Relaxed structures from a DFT study of Si in place of Hf at the 180° domain wall on (010) in polar orthorhombic (Pca21) HfO2

They can include metastable forms and reference structures, such as a clean host or a free molecule. Learned potentials proposed many of the starting structures, and made any amorphous part.

The defect with the wall at one place (Hf111O224Si), relaxed in r2SCAN+rVV10:
336
Lattice="10.0866 5.2312 0 0 10.4624 0 0.0001 0.0002 35.0619" pbc="T T T"
O 1.258 1.248 0.226
O 1.257 6.477 0.226
O 6.302 6.479 0.224
O 3.781 6.596 0.226
O 8.823 6.599 0.222
O 6.303 11.711 0.223
O 3.781 11.829 0.227
O 8.823 11.829 0.221
Hf 0.034 2.795 1.151
Hf 5.079 2.795 1.153
Hf 2.556 5.051 1.154
Hf 7.599 5.052 1.152
Hf 0.033 8.026 1.151
Hf 5.079 8.026 1.153
Hf 2.556 10.282 1.153
Hf 7.599 10.283 1.152
O 1.904 3.283 2.113
O 4.427 4.564 2.114
O 1.904 8.514 2.112
O 6.949 8.514 2.112
O 4.427 9.796 2.114
O 9.47 9.797 2.111
O 6.949 13.745 2.112
O 9.47 15.028 2.11
O 1.913 5.9 2.886
O 6.955 5.9 2.884
O 4.434 7.18 2.886
O 9.477 7.18 2.884
O 1.913 11.131 2.886
O 6.955 11.132 2.884
O 4.434 12.412 2.886
O 9.477 12.411 2.884
Hf 0.048 0.178 3.841
Hf 2.57 2.442 3.842
Hf 0.048 5.409 3.841
Hf 5.091 5.409 3.842
Hf 2.569 7.673 3.842
Hf 7.613 7.673 3.842
Hf 5.091 10.64 3.842
Hf 7.613 12.904 3.842
O 3.825 3.856 4.794
O 1.304 3.996 4.793
O 6.348 3.996 4.793
O 3.825 9.087 4.794
O 8.869 9.087 4.793
O 1.304 9.227 4.793
O 6.348 9.227 4.793
O 8.869 14.318 4.793
O 1.304 1.381 5.219
O 3.826 6.471 5.22
O 8.87 6.471 5.219
O 1.305 6.612 5.22
O 6.348 6.612 5.22
O 3.826 11.702 5.22
O 8.87 11.702 5.219
O 6.348 11.844 5.22
Hf 0.044 2.794 6.168
Hf 5.087 2.794 6.168
Hf 2.566 5.059 6.169
Hf 7.609 5.06 6.169
Hf 0.044 8.025 6.168
Hf 5.087 8.025 6.168
Hf 2.566 10.291 6.169
Hf 7.609 10.291 6.169
O 1.904 3.289 7.128
O 4.426 4.566 7.128
O 1.904 8.52 7.129
O 6.948 8.52 7.128
O 4.427 9.797 7.128
O 9.47 9.797 7.128
O 6.948 13.751 7.128
O 9.47 15.028 7.128
O 1.894 5.901 7.901
O 6.938 5.901 7.9
O 4.415 7.186 7.901
O 9.459 7.186 7.9
O 1.894 11.132 7.901
O 6.938 11.133 7.9
O 4.415 12.417 7.901
O 9.459 12.417 7.901
Hf 0.02 0.186 8.857
Hf 2.541 2.44 8.858
Hf 0.02 5.417 8.857
Hf 5.063 5.417 8.858
Hf 2.541 7.672 8.858
Hf 7.585 7.672 8.858
Hf 5.063 10.648 8.857
Hf 7.585 12.903 8.858
O 1.241 3.87 9.788
O 6.285 3.87 9.787
O 3.763 3.989 9.787
O 1.241 9.101 9.788
O 6.285 9.101 9.787
O 3.763 9.22 9.787
O 8.806 9.22 9.787
O 8.806 14.452 9.787
O 1.27 1.373 10.24
O 3.792 6.485 10.24
O 8.835 6.486 10.24
O 1.27 6.605 10.24
O 6.313 6.605 10.239
O 3.792 11.717 10.24
O 8.835 11.717 10.24
O 6.314 11.836 10.239
Hf 5.013 2.802 11.165
Hf 2.491 5.058 11.166
Hf 7.534 5.059 11.166
Hf 5.013 8.034 11.165
Hf 10.056 8.034 11.166
Hf 2.492 10.289 11.167
Hf 7.535 10.29 11.166
Hf 10.056 13.265 11.166
O 3.142 3.291 12.13
O 0.619 4.572 12.129
O 5.662 4.572 12.127
O 3.141 8.521 12.129
O 8.184 8.522 12.127
O 0.62 9.802 12.13
O 5.662 9.803 12.127
O 8.185 13.754 12.128
O 0.607 1.954 12.898
O 3.124 5.91 12.898
O 8.171 5.91 12.897
O 0.605 7.186 12.899
O 5.648 7.185 12.895
O 3.127 11.14 12.898
O 8.171 11.141 12.897
O 5.65 12.415 12.896
Hf 2.464 2.45 13.857
Hf 4.983 5.413 13.854
Hf 10.028 5.416 13.855
Hf 2.461 7.681 13.855
Hf 7.505 7.684 13.855
Hf 4.985 10.645 13.854
Hf 10.028 10.645 13.856
Hf 7.507 12.913 13.854
O 1.204 3.857 14.815
O 6.247 3.856 14.81
O 3.724 4.008 14.816
O 1.2 9.088 14.822
O 6.245 9.09 14.812
O 3.722 9.238 14.814
O 8.768 9.243 14.813
O 8.77 14.473 14.817
O 1.202 1.237 15.235
O 1.201 6.473 15.234
O 6.245 6.471 15.224
O 3.723 6.626 15.229
O 8.768 6.63 15.226
O 6.247 11.703 15.227
O 3.725 11.856 15.229
O 8.768 11.86 15.23
Hf 4.986 2.796 16.186
Hf 2.463 5.072 16.19
Hf 7.504 5.072 16.179
Hf 4.981 8.029 16.184
Hf 10.029 8.031 16.187
Hf 2.466 10.295 16.186
Hf 7.507 10.306 16.189
Hf 10.028 13.259 16.189
O 3.15 3.316 17.173
O 0.623 4.562 17.165
O 5.668 4.556 17.161
O 3.152 8.543 17.18
O 8.191 8.546 17.16
O 0.646 9.774 17.196
O 5.669 9.786 17.164
O 8.195 13.781 17.17
O 0.62 1.94 17.898
O 3.132 5.937 17.9
O 8.193 5.934 17.881
O 0.62 7.186 17.91
O 5.668 7.165 17.882
O 3.142 11.163 17.887
O 8.189 11.165 17.898
O 5.666 12.401 17.891
Hf 2.456 2.451 18.871
Hf 4.972 5.41 18.866
Hf 10.01 5.415 18.873
Hf 2.441 7.693 18.895
Hf 7.489 7.692 18.856
Hf 4.966 10.641 18.869
Hf 10.029 10.654 18.878
Hf 7.503 12.926 18.875
O 1.192 3.845 19.825
O 6.232 3.848 19.833
O 3.717 4.012 19.84
O 6.223 9.078 19.827
O 3.691 9.259 19.846
O 8.757 9.259 19.827
O 8.747 14.506 19.842
O 1.164 9.082 19.953
O 6.233 6.463 20.227
O 3.719 6.636 20.231
O 8.744 6.646 20.222
O 6.234 11.695 20.233
O 3.707 11.853 20.236
O 8.774 11.889 20.248
O 1.181 1.222 20.259
O 1.199 6.451 20.255
Hf 4.973 2.78 21.21
Hf 2.468 5.053 21.205
Hf 7.493 5.086 21.199
Hf 4.973 8.025 21.204
Hf 10.011 8.019 21.182
Hf 2.435 10.302 21.247
Hf 7.497 10.311 21.187
Hf 10.002 13.278 21.284
O 8.164 13.776 22.148
O 3.115 3.254 22.175
O 0.67 4.489 22.207
O 5.679 4.539 22.182
O 3.143 8.532 22.183
O 8.195 8.554 22.161
O 5.689 9.77 22.188
O 0.561 9.845 22.469
O 0.486 1.86 22.911
O 3.214 5.883 22.885
O 8.33 5.904 22.892
O 0.66 7.131 22.902
O 5.734 7.139 22.874
O 3.233 11.151 22.864
O 8.223 11.162 22.874
O 5.72 12.399 22.896
Si 9.887 5.586 23.721
Hf 7.541 12.93 23.848
Hf 2.406 2.344 23.857
Hf 5.02 5.396 23.899
Hf 2.499 7.626 23.888
Hf 7.528 7.714 23.865
Hf 5.006 10.639 23.888
Hf 10.034 10.6 23.866
O 9.042 14.686 24.715
O 6.356 3.868 24.822
O 3.767 3.981 24.824
O 6.287 9.09 24.833
O 3.79 9.233 24.826
O 1.117 0.835 24.907
O 1.217 3.672 24.908
O 8.78 9.278 24.852
O 8.844 6.666 25.127
O 1.411 8.76 25.093
O 1.217 6.274 25.206
O 6.312 6.474 25.237
O 6.25 11.71 25.243
O 8.783 11.909 25.202
O 3.767 6.601 25.261
O 3.668 11.853 25.264
Hf 7.639 5.095 26.133
Hf 5.027 2.803 26.193
Hf 2.497 5.008 26.215
Hf 5.026 8.026 26.209
Hf 9.993 8.003 26.246
Hf 2.434 10.234 26.169
Hf 7.526 10.328 26.205
Hf 10.07 13.213 26.218
O 8.215 13.793 27.112
O 3.237 3.299 27.21
O 0.664 4.508 27.213
O 5.742 4.549 27.156
O 3.266 8.547 27.231
O 8.218 8.555 27.184
O 0.66 9.741 27.23
O 5.745 9.777 27.189
O 0.749 1.873 27.827
O 8.293 5.968 27.847
O 3.191 5.902 27.905
O 0.711 7.132 27.9
O 5.723 7.152 27.907
O 3.189 11.127 27.91
O 8.273 11.184 27.876
O 5.717 12.386 27.893
Hf 2.524 2.419 28.885
Hf 5.027 5.385 28.857
Hf 10.08 5.393 28.892
Hf 2.519 7.672 28.887
Hf 7.531 7.672 28.897
Hf 5.001 10.625 28.873
Hf 10.082 10.631 28.899
Hf 7.541 12.918 28.855
O 1.242 3.826 29.844
O 6.286 3.842 29.837
O 6.278 9.07 29.849
O 8.8 9.236 29.837
O 8.8 14.464 29.819
O 3.77 3.994 29.851
O 1.243 9.06 29.859
O 3.763 9.232 29.872
O 8.801 6.615 30.248
O 6.284 11.695 30.238
O 8.799 11.853 30.244
O 1.236 1.229 30.251
O 1.24 6.454 30.272
O 6.284 6.452 30.25
O 3.765 6.608 30.258
O 3.763 11.839 30.272
Hf 5.025 2.787 31.211
Hf 2.505 5.047 31.214
Hf 7.54 5.053 31.212
Hf 5.015 8.016 31.217
Hf 10.06 8.021 31.218
Hf 2.493 10.282 31.225
Hf 7.532 10.293 31.209
Hf 10.059 13.243 31.216
O 3.166 3.281 32.182
O 0.639 4.556 32.176
O 5.685 4.559 32.175
O 3.158 8.514 32.187
O 8.2 8.518 32.172
O 0.627 9.791 32.175
O 5.681 9.793 32.178
O 8.199 13.746 32.169
O 0.647 1.945 32.942
O 3.167 5.896 32.945
O 8.211 5.901 32.94
O 0.643 7.178 32.947
O 5.689 7.176 32.946
O 8.213 11.132 32.937
O 5.691 12.405 32.942
O 3.163 11.125 32.953
Hf 2.514 2.435 33.906
Hf 5.035 5.408 33.903
Hf 10.077 5.41 33.905
Hf 2.513 7.664 33.909
Hf 7.555 7.668 33.901
Hf 5.034 10.639 33.904
Hf 10.078 10.64 33.902
Hf 7.556 12.897 33.901
O 3.81 3.864 34.838
O 1.288 3.981 34.835
O 6.332 3.981 34.834
O 3.81 9.094 34.839
O 8.853 9.096 34.833
O 1.288 9.212 34.834
O 6.331 9.212 34.835
O 8.852 14.327 34.832

The defect with the wall at one place (Hf111O224Si), relaxed in r2SCAN+rVV10:
336
Lattice="10.0866 5.2312 0 0 10.4624 0 0.0001 0.0002 35.0619" pbc="T T T"
O 1.311 1.255 0.231
O 1.311 6.486 0.231
O 6.354 6.485 0.231
O 3.833 6.605 0.23
O 8.876 6.605 0.231
O 6.354 11.716 0.231
O 3.833 11.836 0.23
O 8.876 11.836 0.231
Hf 0.09 2.802 1.157
Hf 5.133 2.802 1.156
Hf 2.611 5.058 1.157
Hf 7.655 5.058 1.158
Hf 0.09 8.034 1.157
Hf 5.133 8.033 1.156
Hf 2.612 10.29 1.157
Hf 7.655 10.289 1.157
O 1.962 3.29 2.118
O 4.484 4.571 2.118
O 1.961 8.523 2.119
O 7.004 8.522 2.121
O 4.485 9.803 2.118
O 9.528 9.803 2.12
O 7.005 13.753 2.12
O 9.526 15.033 2.121
O 1.975 5.909 2.888
O 7.019 5.909 2.889
O 4.496 7.184 2.887
O 9.539 7.186 2.889
O 1.975 11.141 2.888
O 7.022 11.141 2.889
O 4.498 12.416 2.886
O 9.541 12.417 2.89
Hf 0.118 0.185 3.846
Hf 2.641 2.453 3.846
Hf 0.118 5.414 3.847
Hf 5.161 5.414 3.845
Hf 2.639 7.681 3.845
Hf 7.682 7.681 3.848
Hf 5.163 10.644 3.845
Hf 7.685 12.913 3.846
O 3.9 3.859 4.803
O 1.378 4.011 4.804
O 6.424 4.007 4.805
O 3.899 9.087 4.801
O 8.942 9.088 4.806
O 1.376 9.241 4.808
O 6.422 9.239 4.807
O 8.946 14.319 4.813
O 1.378 1.399 5.217
O 3.899 6.471 5.218
O 8.944 6.468 5.226
O 1.378 6.629 5.221
O 6.421 6.625 5.22
O 3.901 11.702 5.215
O 8.945 11.704 5.225
O 6.423 11.857 5.221
Hf 0.117 2.8 6.178
Hf 5.164 2.798 6.175
Hf 2.639 5.074 6.18
Hf 7.68 5.064 6.178
Hf 0.118 8.027 6.18
Hf 5.16 8.026 6.176
Hf 2.642 10.303 6.17
Hf 7.683 10.303 6.181
O 1.955 3.315 7.151
O 4.477 4.555 7.155
O 1.951 8.55 7.161
O 6.996 8.547 7.164
O 4.478 9.787 7.152
O 9.522 9.793 7.156
O 6.994 13.774 7.172
O 9.499 15.005 7.187
O 1.957 5.933 7.889
O 7.003 5.931 7.878
O 4.479 7.169 7.883
O 9.526 7.171 7.89
O 1.953 11.165 7.872
O 7.014 11.168 7.891
O 4.478 12.396 7.873
O 9.526 12.418 7.901
Hf 2.657 2.46 8.847
Hf 0.136 0.184 8.864
Hf 0.116 5.422 8.869
Hf 5.18 5.409 8.86
Hf 2.642 7.695 8.866
Hf 7.69 7.682 8.863
Hf 5.174 10.641 8.858
Hf 7.705 12.924 8.886
O 3.922 3.847 9.818
O 1.388 4.027 9.818
O 6.454 4.027 9.838
O 3.914 9.079 9.824
O 8.954 9.076 9.816
O 6.428 9.243 9.831
O 1.398 9.274 9.833
O 8.981 14.313 9.945
O 1.401 1.414 10.213
O 3.912 6.464 10.224
O 6.439 6.621 10.227
O 1.372 6.658 10.239
O 3.913 11.694 10.218
O 8.947 11.682 10.247
O 6.426 11.867 10.222
O 8.965 6.453 10.25
Hf 0.134 2.788 11.173
Hf 5.172 2.793 11.195
Hf 2.649 5.079 11.178
Hf 7.71 5.071 11.239
Hf 5.172 8.011 11.201
Hf 2.652 10.316 11.19
Hf 7.677 10.284 11.196
Hf 0.143 8.046 11.274
O 1.981 8.544 12.139
O 1.95 3.322 12.152
O 4.456 4.538 12.18
O 7.029 8.486 12.166
O 9.475 9.72 12.198
O 4.467 9.77 12.173
O 7.001 13.764 12.174
O 9.583 15.076 12.462
O 1.922 5.931 12.865
O 6.912 5.919 12.855
O 9.66 7.091 12.904
O 4.425 7.167 12.887
O 1.816 11.135 12.884
O 6.931 11.114 12.876
O 4.411 12.37 12.866
O 9.486 12.363 12.893
Si 0.259 0.356 13.712
Hf 7.738 7.576 13.848
Hf 2.603 7.698 13.838
Hf 2.616 2.482 13.855
Hf 0.111 5.369 13.857
Hf 5.138 5.407 13.88
Hf 5.125 10.627 13.89
Hf 7.646 12.857 13.88
O 1.103 9.454 14.707
O 3.857 3.859 14.824
O 1.365 4.045 14.842
O 6.354 4.002 14.818
O 3.788 9.099 14.813
O 6.378 9.212 14.815
O 9.028 6.069 14.901
O 8.927 8.904 14.899
O 1.301 1.433 15.116
O 8.733 13.992 15.086
O 3.894 6.478 15.234
O 1.362 6.677 15.193
O 8.928 11.505 15.197
O 3.833 11.705 15.229
O 6.476 6.622 15.255
O 6.377 11.832 15.252
Hf 2.505 10.325 16.123
Hf 0.15 2.769 16.236
Hf 5.119 2.794 16.2
Hf 7.711 5.003 16.16
Hf 2.618 5.096 16.196
Hf 0.074 7.981 16.209
Hf 5.118 8.034 16.184
Hf 7.648 10.238 16.206
O 1.93 8.561 17.103
O 4.402 9.78 17.148
O 1.926 3.322 17.174
O 4.399 4.545 17.181
O 6.907 8.53 17.202
O 9.481 9.739 17.204
O 6.878 13.778 17.223
O 9.485 14.972 17.222
O 9.395 7.104 17.818
O 1.852 11.199 17.837
O 6.956 5.896 17.902
O 1.871 5.953 17.867
O 4.428 7.154 17.884
O 6.953 11.133 17.896
O 4.422 12.383 17.899
O 9.433 12.364 17.891
Hf 2.604 7.686 18.846
Hf 5.117 10.616 18.848
Hf 0.065 0.161 18.883
Hf 2.614 2.44 18.887
Hf 0.063 5.399 18.89
Hf 5.144 5.393 18.863
Hf 7.621 7.65 18.876
Hf 7.626 12.902 18.877
O 3.866 3.838 19.84
O 1.345 4.005 19.828
O 3.858 9.072 19.828
O 8.903 9.057 19.835
O 1.345 9.233 19.81
O 6.375 9.225 19.842
O 8.901 14.291 19.85
O 6.382 4.001 19.863
O 1.344 1.384 20.239
O 3.861 6.463 20.228
O 8.909 6.46 20.242
O 1.346 6.622 20.235
O 3.861 11.683 20.241
O 6.38 11.839 20.249
O 6.382 6.607 20.263
O 8.905 11.684 20.263
Hf 0.086 2.789 21.209
Hf 5.13 2.784 21.208
Hf 2.613 5.061 21.2
Hf 7.652 5.05 21.216
Hf 0.086 8.012 21.207
Hf 5.12 8.018 21.202
Hf 2.606 10.284 21.203
Hf 7.64 10.278 21.205
O 1.945 3.286 22.163
O 4.464 4.561 22.169
O 1.946 8.514 22.159
O 6.979 8.512 22.173
O 4.46 9.79 22.167
O 9.507 9.787 22.168
O 6.987 13.744 22.178
O 9.519 15.022 22.166
O 1.932 5.901 22.928
O 6.983 5.894 22.944
O 4.454 7.174 22.933
O 9.498 7.175 22.933
O 1.935 11.132 22.93
O 6.978 11.127 22.936
O 4.457 12.407 22.937
O 9.502 12.409 22.938
Hf 0.069 0.178 23.896
Hf 2.59 2.436 23.892
Hf 0.068 5.408 23.893
Hf 5.112 5.408 23.895
Hf 2.59 7.665 23.892
Hf 7.632 7.666 23.897
Hf 5.111 10.639 23.894
Hf 7.633 12.895 23.9
O 1.293 3.865 24.824
O 6.336 3.862 24.83
O 3.814 3.981 24.826
O 1.294 9.096 24.823
O 6.336 9.095 24.829
O 3.814 9.211 24.825
O 8.858 9.211 24.826
O 8.858 14.443 24.825
O 1.323 1.368 25.275
O 3.843 6.479 25.276
O 8.888 6.479 25.279
O 1.323 6.598 25.274
O 6.365 6.598 25.28
O 3.844 11.71 25.277
O 8.889 11.708 25.279
O 6.365 11.827 25.279
Hf 0.026 2.795 26.204
Hf 5.067 2.794 26.206
Hf 2.547 5.052 26.205
Hf 7.59 5.051 26.206
Hf 0.026 8.026 26.204
Hf 5.067 8.026 26.206
Hf 2.547 10.283 26.205
Hf 7.59 10.282 26.207
O 3.197 3.283 27.165
O 0.676 4.566 27.164
O 5.719 4.565 27.166
O 3.197 8.514 27.165
O 8.242 8.514 27.166
O 0.676 9.797 27.163
O 5.719 9.796 27.166
O 8.242 13.745 27.165
O 0.67 1.949 27.937
O 3.191 5.901 27.937
O 8.233 5.9 27.939
O 0.67 7.18 27.937
O 5.712 7.181 27.939
O 3.191 11.132 27.937
O 8.233 11.131 27.939
O 5.713 12.412 27.939
Hf 0.012 0.177 28.894
Hf 2.533 2.442 28.895
Hf 0.012 5.409 28.894
Hf 5.055 5.409 28.895
Hf 2.534 7.673 28.895
Hf 7.577 7.673 28.895
Hf 5.056 10.64 28.895
Hf 7.577 12.904 28.895
O 1.277 3.856 29.846
O 6.321 3.856 29.847
O 3.799 3.996 29.846
O 1.277 9.087 29.845
O 6.321 9.087 29.847
O 3.799 9.227 29.846
O 8.842 9.227 29.846
O 8.842 14.458 29.846
O 1.276 1.24 30.272
O 1.276 6.471 30.272
O 6.32 6.471 30.273
O 3.798 6.612 30.273
O 8.842 6.612 30.273
O 6.32 11.702 30.273
O 3.798 11.844 30.273
O 8.842 11.844 30.273
Hf 0.016 2.794 31.221
Hf 5.059 2.794 31.221
Hf 2.537 5.06 31.221
Hf 7.581 5.059 31.222
Hf 0.016 8.025 31.221
Hf 5.059 8.025 31.221
Hf 2.537 10.291 31.221
Hf 7.581 10.291 31.222
O 3.198 3.289 32.181
O 0.676 4.566 32.18
O 5.719 4.566 32.181
O 3.198 8.52 32.181
O 8.242 8.52 32.181
O 0.676 9.797 32.181
O 5.72 9.797 32.181
O 8.242 13.751 32.181
O 0.687 1.955 32.953
O 3.208 5.902 32.953
O 8.252 5.901 32.954
O 0.687 7.186 32.953
O 5.731 7.186 32.954
O 3.208 11.133 32.953
O 8.252 11.132 32.954
O 5.731 12.417 32.954
Hf 0.04 0.186 33.91
Hf 2.561 2.441 33.911
Hf 0.04 5.417 33.91
Hf 5.083 5.417 33.91
Hf 2.561 7.672 33.911
Hf 7.605 7.672 33.911
Hf 5.083 10.648 33.91
Hf 7.605 12.903 33.911
O 3.861 3.87 34.84
O 1.34 3.989 34.839
O 6.384 3.989 34.84
O 3.861 9.101 34.84
O 8.905 9.101 34.841
O 1.34 9.221 34.84
O 6.384 9.22 34.84
O 8.905 14.332 34.841
